Relaxed crystal structures

TiTa2 (P42/mnm), relaxed in r2SCAN:
{"group": "P4_2/mnm", "cell": {"a": 10.139, "c": 5.173}, "sites": [["Ti", "2a", 0, 0, 0], ["Ti", "8i", 0.0683, 0.7393, 0], ["Ta", "4f", 0.3954, 0.3954, 0], ["Ta", "8i", 0.1276, 0.4646, 0], ["Ta", "8j", 0.1792, 0.1792, 0.2513]]}

Ta2C (Pbcn), relaxed in r2SCAN:
{"group": "Pbcn", "cell": {"a": 4.911, "b": 6.25, "c": 5.387}, "sites": [["Ta", "8d", 0.2432, 0.121, 0.0776], ["C", "4c", 0, 0.3803, 0.25]]}

Ta3C2N (P63/mmc), relaxed in r2SCAN:
{"group": "P6_3/mmc", "cell": {"a": 3.059, "c": 16.279}, "sites": [["Ta", "2a", 0, 0, 0], ["C", "4f", "1/3", "2/3", 0.0799], ["Ta", "4f", "2/3", "1/3", 0.1612], ["N", "2c", "1/3", "2/3", 0.25]]}

Ta31CuC32 (Pm-3m), no spin, relaxed in r2SCAN:
{"group": "Pm-3m", "cell": {"a": 8.92}, "sites": [["Cu", "1a", 0, 0, 0], ["Ta", "3d", 0.5, 0, 0], ["Ta", "3c", 0, 0.5, 0.5], ["Ta", "1b", 0.5, 0.5, 0.5], ["Ta", "12i", 0, 0.2468, 0.2468], ["Ta", "12j", 0.5, 0.2497, 0.2497], ["C", "6e", 0.252, 0, 0], ["C", "12h", 0.2493, 0.5, 0], ["C", "6f", 0.2494, 0.5, 0.5], ["C", "8g", 0.2501, 0.2501, 0.2501]]}

Ta6BCN (P312), relaxed in r2SCAN:
{"group": "P312", "cell": {"a": 5.399, "c": 4.952}, "sites": [["Ta", "6l", 0.3364, -0.0002, 0.2552], ["B", "1a", 0, 0, 0], ["C", "1c", "1/3", "2/3", 0], ["N", "1e", "2/3", "1/3", 0]]}

Ta5C3N (Cm), relaxed in r2SCAN:
{"group": "Cm", "cell": {"a": 9.815, "b": 4.445, "c": 6.95, "beta": 134.91}, "sites": [["Ta", "2a", 0, 0, 0], ["Ta", "2a", 0.2034, 0, 0.8041], ["Ta", "2a", 0.3965, 0, 0.5957], ["Ta", "2a", 0.5986, 0, 0.4083], ["Ta", "2a", 0.8033, 0, 0.1969], ["N", "2a", 0.9024, 0, 0.5992], ["C", "2a", 0.3004, 0, 0.2043], ["C", "2a", 0.098, 0, 0.3984], ["C", "2a", 0.6971, 0, 0.7976]]}

TiTa5C2N (Cm), relaxed in r2SCAN:
{"group": "Cm", "cell": {"a": 5.34, "b": 9.264, "c": 4.907, "beta": 89.93}, "sites": [["Ti", "2a", 0.33, 0, 0.247], ["Ta", "4b", 0.8312, 0.167, 0.2538], ["Ta", "2a", 0.6653, 0, 0.7449], ["Ta", "4b", 0.1674, 0.1661, 0.7438], ["C", "4b", -0.0015, 0.3335, 0.0014], ["N", "2a", -0.0001, 0, 0.0018]]}

Ta2WC3 (P63mc), relaxed in r2SCAN:
{"group": "P6_3mc", "cell": {"a": 3.055, "c": 16.174}, "sites": [["Ta", "2a", 0, 0, 0], ["C", "2b", "1/3", "2/3", 0.0771], ["Ta", "2b", "2/3", "1/3", 0.1597], ["C", "2b", "1/3", "2/3", 0.2526], ["W", "2b", "2/3", "1/3", 0.3355], ["C", "2b", "1/3", "2/3", 0.416]]}

TiTa2CN2 (P63/mmc), relaxed in r2SCAN:
{"group": "P6_3/mmc", "cell": {"a": 3.017, "c": 15.929}, "sites": [["Ti", "2a", 0, 0, 0], ["N", "4f", "1/3", "2/3", 0.0736], ["Ta", "4f", "2/3", "1/3", 0.1607], ["C", "2c", "1/3", "2/3", 0.25]]}

TiTa2CN2 (P63mc), relaxed in r2SCAN:
{"group": "P6_3mc", "cell": {"a": 2.999, "c": 16.092}, "sites": [["Ti", "2a", 0, 0, 0], ["C", "2b", "1/3", "2/3", 0.0735], ["Ta", "2b", "2/3", "1/3", 0.1557], ["N", "2b", "1/3", "2/3", 0.2485], ["Ta", "2b", "2/3", "1/3", 0.3352], ["N", "2b", "1/3", "2/3", 0.4189]]}

Ta2WC3 (P63mc), relaxed in PBEsol:
{"group": "P6_3mc", "cell": {"a": 3.04, "c": 16.094}, "sites": [["Ta", "2a", 0, 0, 0], ["C", "2b", "1/3", "2/3", 0.0779], ["Ta", "2b", "2/3", "1/3", 0.1598], ["C", "2b", "1/3", "2/3", 0.2526], ["W", "2b", "2/3", "1/3", 0.3359], ["C", "2b", "1/3", "2/3", 0.4157]]}

Ta2WC3 (P-3m1), relaxed in r2SCAN:
{"group": "P-3m1", "cell": {"a": 3.132, "c": 7.663}, "sites": [["W", "1a", 0, 0, 0], ["Ta", "2d", "1/3", "2/3", 0.3309], ["C", "2d", "2/3", "1/3", 0.1625], ["C", "1b", 0, 0, 0.5]]}

Ta2WC3 (Pnma), relaxed in r2SCAN:
{"group": "Pnma", "cell": {"a": 16.138, "b": 3.055, "c": 5.301}, "sites": [["Ta", "4c", -0.0001, 0.25, 0.7491], ["C", "4c", 0.0806, 0.25, 0.0804], ["Ta", "4c", 0.1625, 0.25, 0.4149], ["C", "4c", 0.2487, 0.25, 0.0821], ["W", "4c", 0.3381, 0.25, 0.4185], ["C", "4c", 0.4201, 0.25, 0.0862]]}

Ta2WC3 (P-6m2), relaxed in r2SCAN:
{"group": "P-6m2", "cell": {"a": 3.056, "c": 16.175}, "sites": [["C", "1c", "1/3", "2/3", 0], ["W", "2i", "2/3", "1/3", 0.0861], ["C", "2h", "1/3", "2/3", 0.1659], ["Ta", "2g", 0, 0, 0.2514], ["C", "2i", "2/3", "1/3", 0.3272], ["Ta", "2h", "1/3", "2/3", 0.4107], ["C", "1f", "2/3", "1/3", 0.5]]}
